Relaxed structures from a DFT study of the (211) twin boundary in C54 TiSi2

They can include metastable forms and reference structures, such as a clean host or a free molecule. Learned potentials proposed many of the starting structures, and made any amorphous part.

One form of the boundary (92 Si and 46 Ti atoms), relaxed in r2SCAN:
138
Lattice="5.9227 0 0 -0.415 12.7664 0 0 0 25.9036" pbc="T T T"
Si 5.367 0.537 0.253
Si 5.035 10.139 0.295
Si 0.341 4.702 0.612
Si 0.202 7.902 0.678
Ti 1.364 2.376 0.977
Ti 1.057 11.97 1.053
Si 2.146 6.494 1.356
Si 2.099 9.668 1.403
Si 3.395 1.025 1.717
Si 3.257 4.292 1.68
Ti 4.115 8.367 2.206
Ti 4.006 11.52 2.173
Si 5.19 2.857 2.313
Si 5.173 6.041 2.472
Si 0.405 0.635 2.832
Si 0.15 10.174 2.867
Ti 1.248 4.687 3.213
Ti 1.122 7.886 3.273
Si 2.38 2.448 3.467
Si 1.925 12.001 3.68
Si 3.142 6.545 3.853
Si 3.024 9.706 4.135
Ti 4.198 4.254 4.173
Ti 4.295 1.006 4.324
Si 0.306 2.696 4.615
Si 5.108 11.558 4.616
Si 5.105 8.481 4.746
Si 0.179 5.038 5.638
Ti 1.421 0.683 5.749
Si 3.225 2.692 5.841
Si 2.491 5.198 5.757
Si 1.952 7.9 5.831
Ti 1.056 10.285 5.76
Si 3.079 11.864 6.039
Si 5.456 7.133 6.767
Ti 4.049 9.513 6.769
Si 0.379 2.886 6.991
Si 5.301 11.89 7.068
Ti 4.295 4.502 7.393
Ti 4.333 1.234 7.459
Si 3.274 6.838 7.743
Si 1.849 12.243 8.079
Si 2.428 2.735 8.228
Ti 1.305 5.004 8.305
Ti 1.225 8.129 8.369
Si 0.099 10.3 8.695
Si 0.438 0.929 8.909
Si 5.222 3.123 9.312
Si 5.234 6.27 9.258
Ti 4.162 8.546 9.544
Ti 4.047 11.773 9.469
Si 3.289 4.558 9.934
Si 3.441 1.29 9.969
Si 2.154 9.923 10.145
Si 2.21 6.757 10.297
Ti 1.082 12.202 10.605
Ti 1.4 2.646 10.693
Si 0.268 8.145 10.997
Si 0.391 4.949 11.056
Si 5.4 0.79 11.426
Si 5.061 10.363 11.351
Ti 4.352 3.101 11.791
Ti 4.265 6.276 11.759
Si 3.228 8.594 12.062
Si 3.122 11.784 12.072
Si 2.423 1.237 12.538
Si 2.328 4.436 12.537
Ti 1.2 9.939 12.8
Ti 1.301 6.73 12.854
Si 0.473 2.628 13.247
Si 0.141 12.23 13.205
Si 5.306 4.865 13.63
Si 5.167 8.065 13.564
Ti 4.143 10.39 13.929
Ti 4.451 0.796 14.004
Si 3.362 6.273 14.308
Si 3.409 3.098 14.355
Si 2.251 8.474 14.632
Si 2.113 11.742 14.669
Ti 1.502 1.247 15.125
Ti 1.393 4.4 15.158
Si 0.318 9.91 15.264
Si 0.335 6.726 15.424
Si 5.357 2.593 15.819
Si 5.103 12.131 15.784
Ti 4.386 4.881 16.225
Ti 4.259 8.079 16.165
Si 3.128 10.319 16.419
Si 3.583 0.766 16.631
Si 2.366 6.221 16.805
Si 2.484 3.061 17.087
Ti 1.31 8.513 17.125
Ti 1.213 11.76 17.276
Si 0.4 1.208 17.568
Si 5.202 10.07 17.567
Si 0.402 4.286 17.698
Si 5.329 7.729 18.589
Ti 4.452 2.482 18.711
Si 3.016 7.568 18.709
Ti 4.086 12.083 18.701
Si 3.556 4.867 18.783
Si 2.283 10.074 18.793
Si 2.429 0.903 18.991
Ti 1.459 3.254 19.721
Si 0.052 5.633 19.719
Si 5.129 9.88 19.943
Si 0.207 0.876 20.02
Ti 1.212 8.264 20.344
Ti 1.175 11.533 20.41
Si 2.234 5.929 20.695
Si 3.659 0.523 21.031
Si 3.08 10.032 21.18
Ti 4.282 4.637 21.321
Ti 4.202 7.763 21.257
Si 5.409 2.466 21.646
Si 5.07 11.838 21.861
Si 0.273 6.497 22.21
Si 0.286 9.643 22.264
Ti 1.461 0.993 22.42
Ti 1.346 4.22 22.496
Si 2.218 8.208 22.885
Si 2.067 11.476 22.921
Si 3.354 2.843 23.097
Si 3.297 6.01 23.248
Ti 4.426 0.564 23.557
Ti 4.108 10.12 23.645
Si 5.24 4.621 23.949
Si 5.117 7.818 24.008
Si 0.446 2.404 24.303
Si 0.108 11.976 24.378
Ti 1.243 6.49 24.711
Ti 1.155 9.666 24.743
Si 2.385 0.982 25.023
Si 2.28 4.173 25.013
Si 3.18 8.33 25.489
Si 3.085 11.529 25.489
Ti 4.307 2.827 25.752
Ti 4.207 6.036 25.805

One form of the boundary (92 Si and 46 Ti atoms), relaxed in r2SCAN:
138
Lattice="5.9227 0 0 -0.415 12.7664 0 0 0 26.0959" pbc="T T T"
Si 5.441 0.556 0.112
Si 5.12 10.147 0.12
Si 0.404 4.728 0.474
Si 0.288 7.906 0.481
Ti 1.448 2.406 0.825
Ti 1.146 11.993 0.9
Si 2.241 6.498 1.138
Si 2.181 9.683 1.209
Si 3.376 4.313 1.547
Si 3.48 1.05 1.59
Ti 4.184 8.364 2.011
Ti 4.09 11.529 1.997
Si 5.281 2.864 2.222
Si 5.253 6.083 2.306
Si 0.507 0.646 2.701
Si 0.235 10.196 2.683
Ti 1.312 4.716 3.012
Ti 1.251 7.912 3.032
Si 2.494 2.52 3.329
Si 2.024 11.993 3.515
Si 3.148 6.477 3.665
Si 3.137 9.672 3.974
Ti 4.325 4.319 4.102
Ti 4.393 1.034 4.158
Si 0.43 2.786 4.515
Si 5.164 11.563 4.461
Si 5.311 8.457 4.58
Ti 1.482 0.664 5.578
Si 0.553 5.058 5.636
Si 1.911 7.771 5.601
Ti 1.138 10.237 5.611
Si 3.239 2.764 5.673
Si 4.443 6.516 5.652
Si 3.162 11.897 5.853
Ti 4.163 9.518 6.514
Si 0.366 2.882 6.876
Si 5.328 11.914 6.959
Ti 4.272 4.458 7.25
Ti 4.314 1.239 7.318
Si 3.208 6.741 7.658
Si 2.365 10.275 8.015
Si 1.88 12.602 8.025
Si 2.425 2.749 8.097
Ti 1.144 8.067 8.213
Ti 1.228 4.94 8.294
Si -0.07 10.227 8.612
Si 0.275 0.902 8.905
Si 5.164 6.297 9.069
Si 5.179 3.146 9.201
Ti 3.993 8.564 9.41
Ti 3.945 11.752 9.413
Si 3.238 4.529 9.84
Si 3.385 1.294 9.897
Si 2.112 6.731 10.194
Si 2.003 9.829 10.348
Ti 1.33 2.633 10.602
Ti 1.001 12.198 10.551
Si 0.306 4.949 10.922
Si 0.126 8.127 10.898
Si 4.956 10.355 11.293
Si 5.327 0.78 11.389
Ti 4.173 6.259 11.649
Ti 4.275 3.092 11.703
Si 3.035 11.78 12.032
Si 3.16 8.548 12.056
Si 2.233 4.42 12.435
Si 2.331 1.224 12.469
Ti 1.206 6.724 12.749
Ti 1.086 9.904 12.759
Si 0.388 2.62 13.168
Si 0.067 12.21 13.16
Si 5.22 4.861 13.529
Si 5.104 8.039 13.522
Ti 4.362 0.774 13.948
Ti 4.06 10.36 13.873
Si 3.267 6.268 14.186
Si 3.327 3.084 14.257
Si 2.131 8.454 14.595
Si 2.028 11.717 14.638
Ti 1.418 1.237 15.045
Ti 1.324 4.402 15.059
Si 0.227 9.902 15.27
Si 0.255 6.683 15.354
Si 5.273 2.57 15.731
Si 5.001 12.12 15.749
Ti 4.257 4.855 16.08
Ti 4.195 8.05 16.06
Si 3.014 10.246 16.377
Si 3.484 0.774 16.563
Si 2.36 6.289 16.713
Si 2.37 3.095 17.022
Ti 1.182 8.448 17.15
Ti 1.115 11.733 17.206
Si 0.344 1.203 17.509
Si 0.197 4.31 17.628
Si 5.078 9.981 17.563
Si 3.597 4.995 18.649
Ti 4.026 12.103 18.626
Ti 4.369 2.529 18.659
Si 1.065 6.251 18.7
Si 4.955 7.708 18.684
Si 2.269 10.002 18.721
Si 2.346 0.87 18.901
Ti 1.345 3.248 19.562
Si 5.142 9.884 19.924
Si 0.18 0.852 20.007
Ti 1.236 8.309 20.298
Ti 1.193 11.527 20.366
Si 2.299 6.025 20.706
Si 3.628 0.164 21.073
Si 3.142 2.491 21.063
Si 3.083 10.018 21.145
Ti 4.363 4.699 21.261
Ti 4.28 7.826 21.342
Si 5.577 2.539 21.659
Si 5.233 11.864 21.953
Si 0.343 6.47 22.117
Si 0.328 9.62 22.249
Ti 1.563 1.014 22.461
Ti 1.515 4.203 22.458
Si 2.27 8.237 22.888
Si 2.123 11.473 22.945
Si 3.396 6.035 23.242
Si 3.505 2.938 23.396
Ti 4.506 0.569 23.599
Ti 4.177 10.133 23.65
Si 5.382 4.64 23.946
Si 5.202 7.818 23.97
Si 0.552 2.412 24.341
Si 0.181 11.987 24.437
Ti 1.335 6.508 24.697
Ti 1.233 9.675 24.751
Si 2.473 0.986 25.08
Si 2.348 4.218 25.104
Si 3.275 8.347 25.483
Si 3.176 11.542 25.517
Ti 4.422 2.862 25.807
Ti 4.302 6.042 25.797

One form of the boundary (92 Si and 46 Ti atoms), relaxed in r2SCAN:
138
Lattice="5.9227 0 0 -0.415 12.7664 0 0 0 25.7243" pbc="T T T"
Si 3.296 5.983 0.084
Si 3.182 9.16 0.075
Ti 4.432 0.489 0.429
Ti 4.295 3.669 0.416
Si 5.138 7.772 0.783
Si 5.06 10.955 0.775
Si 0.462 2.315 1.104
Si 0.32 5.564 1.187
Ti 1.468 0.023 1.516
Ti 1.17 9.645 1.56
Si 2.239 4.133 1.905
Si 2.208 7.315 1.86
Si 3.116 11.471 2.241
Si 3.347 1.909 2.259
Ti 4.211 5.989 2.716
Ti 4.12 9.174 2.658
Si 5.235 3.601 2.777
Si 5.32 0.505 2.964
Si 0.286 7.851 3.334
Si 0.121 11.118 3.406
Ti 1.294 2.349 3.739
Ti 1.224 5.532 3.821
Si 2.426 0.047 3.982
Si 2.128 9.714 4.169
Si 3.011 7.459 4.405
Si 3.1 4.036 4.573
Ti 4.346 1.881 4.879
Si 5.218 9.342 4.977
Ti 4.006 11.601 5.041
Si 5.468 4.121 5.09
Si 5.061 6.495 5.179
Si 0.466 0.569 5.49
Ti 1.121 7.905 6.044
Ti 1.097 11.043 5.983
Si 2.468 5.655 6.258
Si 2.639 0.833 6.376
Ti 1.315 3.161 6.574
Si 0.275 5.535 7.223
Si 5.162 1.544 7.413
Si 5.259 9.248 7.439
Ti 4.214 3.88 7.512
Si 2.803 9.294 7.546
Si 5.111 11.722 7.521
Ti 4.145 6.938 7.674
Si 2.79 11.885 7.867
Si 2.35 1.998 8.536
Si 2.255 5.041 8.658
Ti 1.16 7.364 8.843
Ti 0.956 10.482 8.91
Si 0.292 3.26 9.143
Si 0.489 0.062 9.428
Si 5.133 5.5 9.606
Si 5.059 8.576 9.781
Ti 4.325 1.366 9.941
Ti 4.04 10.952 9.91
Si 3.179 6.907 10.329
Si 3.357 3.683 10.375
Si 2.102 9.109 10.708
Si 2.047 12.285 10.723
Ti 1.396 1.858 11.034
Ti 1.273 4.993 11.087
Si 0.142 10.527 11.447
Si 0.279 7.295 11.477
Si 5.285 3.148 11.839
Si 4.942 12.737 11.839
Ti 4.253 5.467 12.172
Ti 4.126 8.626 12.201
Si 3.409 1.385 12.536
Si 3.103 10.941 12.513
Si 2.326 3.607 12.937
Si 2.212 6.783 12.946
Ti 1.212 9.098 13.278
Ti 1.076 12.278 13.292
Si 0.448 1.811 13.638
Si 0.37 4.994 13.645
Si 5.188 7.202 14.05
Si 5.045 10.451 13.966
Ti 4.338 3.122 14.422
Ti 4.04 12.744 14.378
Si 3.299 5.452 14.722
Si 3.269 8.633 14.767
Si 2.391 1.296 15.103
Si 2.161 10.857 15.121
Ti 1.388 3.592 15.52
Ti 1.297 6.778 15.579
Si 0.273 9.165 15.639
Si 0.188 12.262 15.826
Si 5.222 4.915 16.196
Si 5.386 1.648 16.268
Ti 4.213 10.417 16.601
Ti 4.284 7.235 16.683
Si 3.082 12.719 16.844
Si 3.379 3.052 17.031
Si 2.497 5.307 17.267
Si 2.408 8.73 17.435
Ti 1.162 10.885 17.741
Si 0.29 3.424 17.839
Ti 1.501 1.166 17.903
Si 0.447 6.271 18.041
Si 0.04 8.645 17.952
Si 5.042 12.198 18.352
Ti 4.41 1.724 18.845
Ti 4.387 4.862 18.906
Si 3.04 7.112 19.12
Si 2.869 11.933 19.238
Ti 4.192 9.606 19.436
Si 5.233 7.232 20.085
Si 0.249 3.519 20.301
Si 0.346 11.223 20.275
Si 0.397 1.045 20.383
Si 2.705 3.472 20.408
Ti 1.294 8.887 20.374
Ti 1.363 5.828 20.536
Si 2.718 0.881 20.729
Si 3.157 10.768 21.398
Si 3.253 7.725 21.52
Ti 4.347 5.403 21.705
Ti 4.551 2.284 21.772
Si 5.215 9.506 22.005
Si 5.019 12.705 22.29
Si 0.375 7.266 22.468
Si 0.448 4.19 22.643
Ti 1.467 1.814 22.772
Ti 1.183 11.4 22.804
Si 2.329 5.859 23.191
Si 2.15 9.084 23.237
Si 3.461 0.482 23.585
Si 3.406 3.657 23.57
Ti 4.235 7.773 23.949
Ti 4.112 10.908 23.896
Si 5.366 2.239 24.309
Si 5.229 5.471 24.339
Si 0.566 0.03 24.701
Si 0.223 9.618 24.701
Ti 1.255 7.3 25.034
Ti 1.382 4.14 25.063
Si 2.405 1.825 25.375
Si 2.099 11.382 25.398

One form of the boundary (96 Si and 48 Ti atoms), relaxed in r2SCAN:
144
Lattice="5.9227 0 0 -0.415 12.7664 0 0 0 26.6505" pbc="T T T"
Ti 4.506 0.267 0.139
Ti 4.389 3.44 0.174
Si 5.192 7.503 0.522
Si 5.116 10.735 0.481
Si 0.532 2.111 0.924
Si 0.396 5.313 0.944
Ti 1.11 12.559 1.216
Ti 1.214 9.398 1.259
Si 2.248 7.083 1.606
Si 2.329 3.894 1.658
Si 3.207 11.233 1.92
Si 3.447 1.681 2.024
Ti 4.189 8.942 2.349
Ti 4.283 5.753 2.424
Si 5.325 3.428 2.661
Si 5.409 0.277 2.751
Si 0.313 7.608 3.096
Si 0.124 10.824 3.113
Ti 1.296 5.305 3.544
Ti 1.414 2.108 3.58
Si 2.005 12.446 3.564
Si 2.127 9.444 3.758
Si 3.151 7.219 4.088
Si 3.307 3.908 4.213
Ti 4.445 1.699 4.627
Ti 4.072 11.283 4.688
Si 5.228 9.038 4.887
Si 5.162 6.099 5.025
Si 5.754 3.824 5.073
Si 2.703 0.376 5.708
Ti 1.245 7.583 5.679
Ti 1.185 10.801 5.679
Si 0.348 0.415 5.752
Si 2.658 5.468 6.042
Si 3.186 9.161 6.151
Ti 1.735 2.947 6.383
Si 3.808 1.61 7.298
Si 0.582 5.564 7.271
Si 0.156 9.043 7.367
Si 3.042 11.202 7.449
Ti 4.475 4.008 7.478
Ti 4.297 7.048 7.472
Si 5.331 11.433 7.469
Ti 1.926 0.29 8.1
Si 0.051 1.861 8.06
Si 3.087 9.051 8.609
Si 2.552 5.356 8.747
Si 2.318 2.783 8.807
Ti 1.165 7.455 9.048
Ti 1.07 10.607 9.143
Si 0.022 3.669 9.633
Si 0.167 0.025 9.719
Si 5.12 5.898 9.729
Si 5.12 8.871 9.839
Ti 4.215 1.636 10.083
Ti 3.911 11.087 10.103
Si 3.1 7.122 10.647
Si 3.331 3.946 10.708
Si 1.972 12.495 10.878
Si 2.03 9.303 11.023
Ti 1.335 2.074 11.14
Ti 1.236 5.267 11.258
Si 0.051 10.761 11.63
Si 0.226 7.537 11.676
Si 5.23 0.213 12.042
Si 5.268 3.393 12.074
Ti 4.225 5.707 12.376
Ti 4.101 8.861 12.401
Si 3.322 1.644 12.703
Si 3.058 11.17 12.737
Si 2.239 3.857 13.138
Si 2.167 7.025 13.173
Ti 1.119 9.326 13.499
Ti 1.002 12.499 13.465
Si 0.392 2.031 13.806
Si 0.316 5.263 13.848
Si 4.975 10.656 14.249
Si 5.112 7.454 14.269
Ti 4.398 0.208 14.541
Ti 4.294 3.369 14.584
Si 3.259 5.684 14.932
Si 3.179 8.872 14.983
Si 2.301 1.534 15.245
Si 2.06 11.085 15.35
Ti 1.319 3.825 15.674
Ti 1.225 7.014 15.75
Si 0.183 9.339 15.987
Si 0.099 12.49 16.076
Si 5.383 1.943 16.438
Si 5.195 5.158 16.422
Si 3.503 0.321 16.889
Ti 4.212 7.462 16.869
Ti 4.094 10.658 16.905
Si 3.381 3.322 17.083
Si 2.357 5.547 17.414
Si 2.2 8.859 17.538
Ti 1.436 1.484 18.014
Ti 1.063 11.067 17.953
Si 0.279 3.728 18.212
Si 0.345 6.667 18.35
Si -0.247 8.943 18.398
Ti 4.323 1.965 19.005
Ti 4.263 5.183 19.005
Si 2.804 12.39 19.033
Si 5.16 12.351 19.078
Si 2.85 7.299 19.368
Si 2.321 3.605 19.477
Ti 3.773 9.819 19.708
Si 4.926 7.202 20.596
Si 1.7 11.157 20.623
Si 5.351 3.723 20.692
Si 0.176 1.334 20.794
Si 2.465 1.565 20.774
Ti 1.21 5.719 20.797
Ti 1.033 8.758 20.803
Si 5.457 10.905 21.386
Ti 3.582 12.476 21.425
Si 2.421 3.716 21.935
Si 2.956 7.41 22.072
Si 3.19 9.983 22.133
Ti 4.343 5.311 22.373
Ti 4.438 2.159 22.468
Si 5.486 9.097 22.958
Si 5.341 12.741 23.044
Si 0.387 6.869 23.054
Si 0.388 3.896 23.164
Ti 1.597 1.679 23.428
Ti 1.292 11.13 23.408
Si 2.408 5.644 23.972
Si 2.176 8.821 24.033
Si 3.536 0.271 24.203
Si 3.478 3.464 24.348
Ti 4.173 10.693 24.465
Ti 4.272 7.5 24.583
Si 5.457 2.006 24.955
Si 5.282 5.229 25.001
Si 0.24 9.374 25.4
Si 0.278 12.554 25.367
Ti 1.407 3.905 25.726
Ti 1.283 7.059 25.702
Si 2.186 11.123 26.028
Si 2.45 1.597 26.062
Si 3.34 5.742 26.498
Si 3.269 8.909 26.463

The cleaved cell (92 Si and 46 Ti atoms, net moment 0.8 μB), relaxed in r2SCAN:
138
Lattice="5.9227 0 0 -0.415 12.7664 0 0 0 38.7243" pbc="T T F"
Si 2.524 5.487 6.547
Ti 1.241 3.342 6.939
Si 0.135 5.548 7.216
Si 5.587 1.522 7.703
Si 5.266 9.199 7.68
Si 5.003 11.811 7.709
Ti 4.221 3.757 7.922
Ti 4.091 6.874 7.99
Si 2.728 12.25 8.347
Si 2.98 9.142 8.421
Si 2.437 1.813 8.461
Si 2.165 4.994 8.845
Ti 1.137 7.387 8.97
Ti 0.992 10.511 9.094
Si 0.358 3.309 9.421
Si 0.497 0.038 9.635
Si 5.153 5.471 9.835
Si 5.055 8.583 9.981
Ti 4.331 1.358 10.124
Ti 4.06 10.939 10.14
Si 3.345 3.673 10.541
Si 3.168 6.875 10.541
Si 2.094 9.099 10.919
Si 2.06 12.28 10.928
Ti 1.419 1.835 11.255
Ti 1.275 4.995 11.312
Si 0.157 10.529 11.646
Si 0.278 7.293 11.689
Si 5.281 3.151 12.037
Si 4.949 12.741 12.039
Ti 4.247 5.465 12.407
Ti 4.125 8.621 12.41
Si 3.422 1.391 12.749
Si 3.112 10.948 12.72
Si 2.335 3.6 13.142
Si 2.209 6.785 13.172
Ti 1.216 9.1 13.493
Ti 1.081 12.283 13.502
Si 0.447 1.814 13.844
Si 0.362 4.984 13.869
Si 5.047 10.451 14.171
Si 5.188 7.202 14.263
Ti 4.34 3.127 14.638
Ti 4.044 12.742 14.588
Si 3.296 5.451 14.944
Si 3.27 8.632 14.987
Si 2.398 1.3 15.309
Si 2.161 10.859 15.328
Ti 1.389 3.592 15.741
Ti 1.294 6.782 15.799
Si 0.271 9.169 15.848
Si 0.193 12.261 16.035
Si 5.223 4.92 16.413
Si 5.393 1.649 16.48
Ti 4.212 10.424 16.81
Ti 4.283 7.236 16.906
Si 3.081 12.723 17.053
Si 3.379 3.052 17.247
Si 2.495 5.306 17.488
Si 2.409 8.735 17.642
Ti 1.166 10.89 17.952
Ti 1.504 1.166 18.124
Si 0.291 3.427 18.057
Si 0.043 8.65 18.16
Si 0.447 6.272 18.26
Si 5.038 12.198 18.557
Ti 4.407 1.725 19.059
Ti 4.389 4.866 19.128
Si 3.04 7.119 19.335
Si 2.866 11.946 19.449
Ti 4.194 9.615 19.644
Si 5.235 7.244 20.299
Si 0.251 3.524 20.525
Si 0.346 11.233 20.483
Si 0.39 1.043 20.603
Si 2.702 3.479 20.617
Ti 1.293 8.898 20.58
Ti 1.363 5.835 20.75
Si 2.714 0.893 20.944
Si 3.152 10.772 21.604
Si 3.245 7.737 21.733
Ti 4.345 5.412 21.914
Ti 4.546 2.299 21.985
Si 5.215 9.519 22.212
Si 5.015 12.731 22.519
Si 0.379 7.276 22.681
Si 0.442 4.208 22.865
Ti 1.464 1.833 22.984
Ti 1.181 11.417 23.01
Si 2.335 5.869 23.414
Si 2.148 9.099 23.452
Si 3.451 0.496 23.809
Si 3.408 3.666 23.792
Ti 4.105 10.922 24.103
Ti 4.234 7.783 24.151
Si 5.373 2.251 24.532
Si 5.224 5.486 24.565
Si 0.556 0.034 24.913
Si 0.209 9.627 24.908
Ti 1.257 7.316 25.241
Ti 1.38 4.146 25.278
Si 2.395 1.838 25.606
Si 2.1 11.391 25.612
Si 3.285 5.999 26.043
Si 3.189 9.157 26.009
Ti 4.426 0.51 26.365
Ti 4.304 3.67 26.358
Si 5.148 7.779 26.724
Si 5.046 10.968 26.71
Si 0.457 2.341 27.089
Si 0.332 5.576 27.123
Ti 1.449 0.033 27.455
Ti 1.173 9.647 27.459
Si 2.269 4.147 27.841
Si 2.198 7.329 27.852
Si 3.356 1.927 28.239
Si 3.11 11.479 28.19
Ti 4.11 9.167 28.602
Ti 4.26 6.013 28.662
Si 5.235 3.639 28.796
Si 5.334 0.49 28.929
Si 0.297 7.936 29.343
Si 0.107 11.046 29.327
Ti 1.194 5.554 29.685
Ti 1.313 2.419 29.824
Si 2.329 0.015 29.889
Si 2.147 9.654 30.137
Si 3.177 4.162 30.321
Si 3.056 7.26 30.499
Ti 4.266 1.895 30.771
Ti 3.955 11.572 30.825
Si 5.103 9.341 31.114
Si 5.492 4.13 31.158
Si 5.205 6.51 31.238
Si 0.295 0.528 31.52
Ti 0.974 11.049 31.824
Ti 1.169 8.038 31.852
Si 2.65 0.514 32.178

The cleaved cell (92 Si and 46 Ti atoms, net moment 1.9 μB), relaxed in r2SCAN:
138
Lattice="5.9227 0 0 -0.415 12.7664 0 0 0 38.7243" pbc="T T F"
Si 2.491 5.516 6.742
Si 3.2 1.391 7.055
Ti 1.353 3.227 7.065
Si 0.149 5.435 7.396
Si 5.598 1.442 7.728
Si 5.303 9.169 7.784
Si 5.111 11.679 7.754
Ti 4.209 3.706 8.054
Ti 4.126 6.85 8.114
Si 2.77 12.114 8.268
Si 2.996 9.123 8.516
Si 2.145 1.989 9.049
Si 2.194 4.981 9.021
Ti 1.137 7.364 9.062
Ti 1.028 10.5 9.22
Si 0.257 3.321 9.622
Si 0.512 0.043 9.685
Si 5.149 5.507 9.987
Si 5.06 8.59 10.098
Ti 4.328 1.346 10.213
Ti 4.066 10.957 10.217
Si 3.352 3.667 10.726
Si 3.162 6.882 10.663
Si 2.099 9.101 11.039
Si 2.046 12.274 11.044
Ti 1.38 1.831 11.435
Ti 1.269 5.002 11.453
Si 0.281 7.302 11.814
Si 0.147 10.528 11.762
Si 4.94 12.738 12.146
Si 5.269 3.147 12.213
Ti 4.237 5.469 12.542
Ti 4.125 8.621 12.532
Si 3.107 10.947 12.835
Si 3.42 1.383 12.877
Si 2.316 3.599 13.295
Si 2.201 6.785 13.306
Ti 1.208 9.096 13.614
Ti 1.075 12.277 13.622
Si 0.437 1.803 13.998
Si 0.355 4.987 14.01
Si 5.038 10.446 14.295
Si 5.182 7.203 14.392
Ti 4.036 12.737 14.713
Ti 4.33 3.121 14.773
Si 3.292 5.452 15.082
Si 3.262 8.632 15.108
Si 2.394 1.295 15.445
Si 2.157 10.856 15.449
Ti 1.38 3.588 15.878
Ti 1.286 6.782 15.93
Si 0.266 9.168 15.975
Si 0.183 12.258 16.161
Si 5.381 1.643 16.615
Si 5.213 4.914 16.553
Ti 4.206 10.415 16.937
Ti 4.275 7.236 17.032
Si 3.074 12.713 17.183
Si 3.372 3.05 17.381
Si 2.485 5.305 17.622
Si 2.401 8.731 17.774
Ti 1.16 10.887 18.075
Si 0.285 3.421 18.193
Ti 1.495 1.157 18.251
Si 0.036 8.647 18.287
Si 0.438 6.273 18.392
Si 5.028 12.19 18.686
Ti 4.4 1.719 19.188
Ti 4.381 4.862 19.258
Si 3.037 7.119 19.468
Si 2.855 11.939 19.588
Ti 4.189 9.614 19.772
Si 5.229 7.244 20.433
Si 0.348 11.231 20.606
Si 0.38 1.028 20.734
Si 0.247 3.517 20.654
Ti 1.288 8.895 20.705
Si 2.697 3.484 20.757
Ti 1.357 5.834 20.878
Si 2.704 0.899 21.066
Si 3.147 10.764 21.738
Si 3.237 7.739 21.866
Ti 4.339 5.413 22.044
Ti 4.54 2.297 22.112
Si 5.213 9.522 22.342
Si 5.011 12.74 22.663
Si 0.376 7.278 22.811
Si 0.433 4.209 22.992
Ti 1.46 1.837 23.111
Ti 1.175 11.42 23.14
Si 2.33 5.87 23.545
Si 2.141 9.102 23.589
Si 3.442 0.496 23.938
Si 3.406 3.666 23.92
Ti 4.101 10.924 24.233
Ti 4.23 7.786 24.281
Si 5.367 2.243 24.66
Si 5.22 5.489 24.693
Si 0.202 9.635 25.047
Si 0.556 0.028 25.055
Ti 1.373 4.145 25.398
Ti 1.252 7.318 25.369
Si 2.386 1.84 25.737
Si 2.1 11.397 25.751
Si 3.189 9.163 26.142
Si 3.28 5.999 26.169
Ti 4.417 0.508 26.488
Ti 4.296 3.668 26.482
Si 5.143 7.783 26.856
Si 5.029 10.97 26.867
Si 0.445 2.339 27.211
Si 0.326 5.571 27.247
Ti 1.461 0.045 27.602
Ti 1.171 9.644 27.586
Si 2.263 4.143 27.961
Si 2.203 7.33 27.978
Si 3.34 1.916 28.371
Si 3.086 11.508 28.371
Ti 4.117 9.175 28.737
Ti 4.253 6.003 28.792
Si 5.202 3.622 28.912
Si 5.339 0.471 29.058
Si 0.296 7.914 29.459
Si 0.151 11.055 29.457
Ti 1.192 5.547 29.806
Ti 1.264 2.405 29.913
Si 2.108 9.641 30.219
Si 2.373 0.127 30.34
Si 3.152 4.12 30.448
Si 3.065 7.248 30.633
Ti 4.293 1.889 30.864
Ti 3.988 11.475 30.875
Si 5.128 9.286 31.232
Si 5.491 4.116 31.264
Si 5.221 6.499 31.37
Si 0.282 0.476 31.581
Ti 1.19 8.044 31.982
Ti 0.997 11.001 31.976
